Relaxed surfaces of NaMnVO4 (Pnma)

Miller indices refer to the conventional cell with roughly a = 9.6 Å, b = 6.9 Å, c = 5.3 Å. A slab's termination, or an adsorbate's site, needn't be the most stable one. Unless it was free, the lattice is the bulk crystal's, which may come from another functional.

A (101) slab (16 Mn, 16 Na, 64 O and 16 V atoms), relaxed in r2SCAN+U with the first 32 atoms held:
112
Lattice="6.8561 0 0 0 21.8317 0 0 0 25.6331" pbc="T T F"
O 4.443 3.145 6.441
O 5.826 14.064 6.437
O 6.735 8.067 6.805
O 3.543 18.983 6.807
Na 1.965 7.589 7.057
Na 1.457 18.504 7.058
O 4.086 7.503 7.427
O 6.192 18.419 7.428
Na 1.749 2.499 7.605
Na 1.677 13.415 7.605
V 4.991 2.83 7.931
V 5.546 8.218 7.928
V 5.286 13.746 7.929
V 4.731 19.134 7.929
O 6.387 1.788 8.008
O 3.891 12.704 8.01
O 5.427 9.907 8.468
O 4.851 20.823 8.469
O 3.706 2.003 8.775
O 5.292 4.363 8.835
O 6.574 12.919 8.768
O 4.986 15.278 8.836
Mn 4.062 6.011 9.158
Mn 6.217 16.927 9.159
Mn 6.37 0.156 9.324
O 5.888 7.139 9.299
Mn 3.908 11.072 9.324
O 4.39 18.055 9.3
Mn 3.357 0.137 9.47
Mn 0.065 11.053 9.466
Mn 0.215 5.455 9.551
Mn 3.207 16.371 9.552
O 1.45 3.81 9.522
O 2.071 6.745 9.468
O 1.974 14.725 9.52
O 1.352 17.661 9.469
O 1.401 0.926 10.043
O 2.021 11.842 10.043
O 0.764 9.231 10.128
O 2.662 20.145 10.136
O 3.413 9.139 10.225
O 0.013 20.057 10.226
V 2.042 8.195 10.484
V 1.381 19.11 10.488
V 1.352 2.57 10.706
V 2.07 13.487 10.705
O 4.879 0.481 10.946
Na 4.599 3.08 10.861
O 5.402 11.397 10.945
Na 5.679 13.998 10.859
Na 5.546 8.636 11.026
Na 4.739 19.552 11.029
O 4.258 5.586 11.288
O 6.02 16.501 11.289
O 6.748 2.718 11.539
O 3.532 13.632 11.538
O 0.102 5.637 11.62
O 3.318 16.552 11.621
O 2.593 2.768 11.868
O 0.829 13.684 11.866
Na 2.108 10.629 12.125
Na 1.313 21.542 12.127
O 1.965 7.882 12.199
O 1.452 18.793 12.203
Na 2.251 5.265 12.287
Na 1.17 16.186 12.295
V 5.496 5.781 12.453
V 4.781 16.696 12.452
V 4.81 0.158 12.662
V 5.469 11.073 12.66
O 6.834 10.121 12.921
O 3.443 21.041 12.924
O 4.187 10.039 13.005
O 6.09 20.952 13.008
O 5.448 7.426 13.116
O 4.831 18.34 13.115
Mn 6.634 2.895 13.607
O 5.4 4.54 13.635
Mn 3.645 13.809 13.607
O 4.88 15.454 13.634
O 4.779 1.602 13.686
Mn 3.49 8.217 13.673
O 5.5 12.518 13.685
Mn 6.787 19.131 13.683
O 0.962 1.208 13.849
Mn 0.48 8.191 13.833
Mn 2.942 19.111 13.832
O 2.457 12.125 13.85
Mn 2.788 2.338 13.998
Mn 0.633 13.259 13.997
O 1.554 3.982 14.328
O 3.132 6.343 14.346
O 1.867 14.9 14.325
O 0.284 17.262 14.371
O 2 9.357 14.683
O 1.422 20.274 14.687
O 2.962 17.477 15.146
V 1.299 0.133 15.223
V 1.862 5.521 15.216
O 0.462 6.557 15.15
V 2.119 11.048 15.222
V 1.565 16.437 15.223
Na 5.181 16.768 15.55
Na 5.08 5.844 15.556
O 2.759 0.851 15.725
O 0.66 11.762 15.726
Na 4.878 0.744 16.087
Na 5.395 11.671 16.089
O 0.109 0.285 16.344
O 3.309 11.2 16.343
O 2.445 5.223 16.699
O 1.009 16.128 16.713
